Relaxed structures from a DFT study of interstitial H in amorphous In-Ga oxide (In:Ga = 1:5)

They can include metastable forms and reference structures, such as a clean host or a free molecule. Learned potentials proposed many of the starting structures, and made any amorphous part.

A periodic cell (Ga60In12O108), relaxed in r2SCAN:
180
Lattice="13.1346 0 0 0 13.1346 0 0 0 13.1346" pbc="T T T"
O 6.704 9.592 0.066
O 9.344 1.8 0.152
Ga 0.681 6.465 0.453
Ga 10.539 7.573 0.705
O 11.717 11.03 0.71
O 1.131 12.737 0.704
O 7.669 4.876 0.819
O 9.507 9.085 0.77
Ga 2.312 9.271 0.759
O 4.924 7.188 0.978
Ga 2.409 1.153 1.148
In 5.799 3.907 1.14
O 8.749 11.513 1.075
Ga 0.084 3.362 1.192
O 2.074 7.457 1.248
O 6.829 0.486 1.284
O 0.336 5.14 1.682
In 5.5 9.065 1.744
Ga 10 2.201 1.787
Ga 5.177 12.729 1.812
O 1.478 2.416 2.037
O 11.709 2.797 2.033
O 10.027 6.341 1.985
O 3.375 13.113 2.082
O 4.364 4.787 2.229
Ga 8.191 12.817 2.223
Ga 8.682 5.156 2.306
Ga 3.648 6.657 2.284
O 11.765 8.283 2.251
Ga 8.671 10.108 2.315
Ga 11.784 10.13 2.321
O 2.543 10.266 2.344
Ga 1.708 11.984 2.341
O 5.504 11.001 2.403
O 7.445 8.78 2.737
O 9.573 0.733 2.889
O 9.371 3.583 2.904
O 0.182 10.792 3.006
O 4.407 8.114 3.318
O 10.271 10.496 3.311
O 6.363 3.171 3.439
Ga 10.896 7.219 3.468
O 1.252 0.087 3.645
O 5.607 0.121 3.637
O 7.909 11.536 3.59
O 2.701 5.805 3.671
O 7.702 5.876 3.703
Ga 1.453 9.637 3.744
In 0.676 5.57 3.811
Ga 1.351 2.034 3.868
Ga 3.86 4.37 3.996
In 11.14 3.789 4.084
O 11.779 5.799 4.149
Ga 6.135 11.522 4.141
Ga 7.892 7.698 4.172
O 1.151 7.94 4.194
O 3.038 2.757 4.407
O 0.156 3.431 4.366
O 9.657 8.084 4.451
Ga 6.718 4.576 4.59
Ga 9.859 0.69 4.756
In 6.255 1.558 4.935
Ga 4.91 8.563 5.032
O 11.204 1.899 5.098
Ga 10.039 10.503 5.144
O 5.067 5.029 5.195
O 4.947 10.442 5.19
O 1.709 10.613 5.311
O 8.329 1.547 5.415
Ga 1.458 12.558 5.38
O 6.627 7.984 5.461
O 1.19 1.409 5.74
O 9.837 12.281 5.72
O 9.867 4.362 5.819
Ga 1.984 7.429 5.777
O 1.189 5.781 5.863
O 11.558 9.6 5.929
O 3.231 13.058 5.948
O 6.332 12.442 6.007
Ga 3.152 1.894 6.109
Ga 12.756 2.376 6.132
O 3.743 7.748 6.171
O 7.244 3.986 6.312
O 8.677 9.996 6.34
O 13.01 12.023 6.272
O 4.934 2.275 6.424
Ga 4.57 11.87 6.404
Ga 8.8 2.999 6.467
Ga 0.205 10.115 6.479
O 9.161 7.212 6.892
Ga 10.673 8.312 6.918
O 1.083 8.486 7
In 8.089 11.942 7.047
O 12.342 3.932 7.068
Ga 10.083 5.615 7.149
O 11.621 6.713 7.107
Ga 13.091 5.629 7.187
In 5.43 4.191 7.377
In 7.532 8.451 7.369
O 3.692 5.306 7.508
O 2.346 2.85 7.597
O 12.447 1.452 7.765
Ga 4.344 7.085 7.879
Ga 12.802 12.814 7.887
O 9.498 2.31 8.014
O 5.537 8.633 8.033
O 4.281 11.337 8.143
O 6.786 1.129 8.183
O 5.939 6.085 8.398
O 0.193 10.237 8.409
Ga 2.388 4.522 8.453
O 1.392 12.884 8.545
O 10.497 9.231 8.6
O 0.951 5.643 8.677
O 7.299 10.601 8.737
Ga 2.015 1.5 8.791
In 11.425 2.981 8.786
O 10.117 4.851 8.826
Ga 1.54 8.85 8.803
O 8.893 12.651 8.843
O 3.679 0.709 8.882
Ga 5.504 10.196 8.95
Ga 8.364 1.291 9.041
O 2.944 7.552 8.988
O 11.576 12.146 9.068
Ga 5.318 1.452 9.172
O 8.165 7.59 9.309
Ga 2.855 11.968 9.316
O 5.303 3.31 9.448
Ga 11.797 10.338 9.36
O 2.517 10.139 9.827
Ga 6.86 6.469 9.901
Ga 9.665 8.329 10.004
O 1.092 2.251 10.147
Ga 8.306 11.438 10.173
O 12.309 4.223 10.297
O 2.534 4.614 10.313
O 0.751 7.95 10.273
Ga 10.9 5.353 10.421
Ga 2.038 6.505 10.423
O 11.007 7.173 10.541
O 11.022 1.73 10.557
Ga 11.209 13.055 10.628
O 5.072 10.18 10.723
O 8.252 1.839 10.797
O 7.295 4.915 10.841
O 5.472 0.862 10.92
Ga 0.857 4 11.104
O 8.786 9.576 11.125
O 11.658 9.816 11.124
O 2.595 12.601 11.067
Ga 5.754 3.791 11.176
Ga 3.454 9.325 11.214
O 9.797 12.12 11.242
O 6.321 7.428 11.441
Ga 12.476 8.169 11.363
O 3.329 7.477 11.521
O 7.193 11.962 11.528
O 12.725 12.67 11.632
Ga 9.754 2.513 11.659
Ga 4.038 0.275 11.84
In 1.083 0.97 11.751
O 9.917 4.383 11.775
O 1.004 5.751 11.943
In 7.138 0.833 12.341
Ga 8.365 5.283 12.301
Ga 7.748 8.422 12.278
Ga 5.838 10.921 12.259
O 4.902 4.926 12.366
Ga 4.8 6.738 12.353
O 8.973 7.02 12.481
O 0.414 2.879 12.6
O 3.006 1.598 12.65
O 6.232 2.729 12.653
In 10.002 10.733 12.703
O 0.966 9.794 12.771
Ga 0.113 11.395 12.89
O 12.197 7.335 12.985
O 3.854 9.698 13.005
O 4.934 12.331 13.049
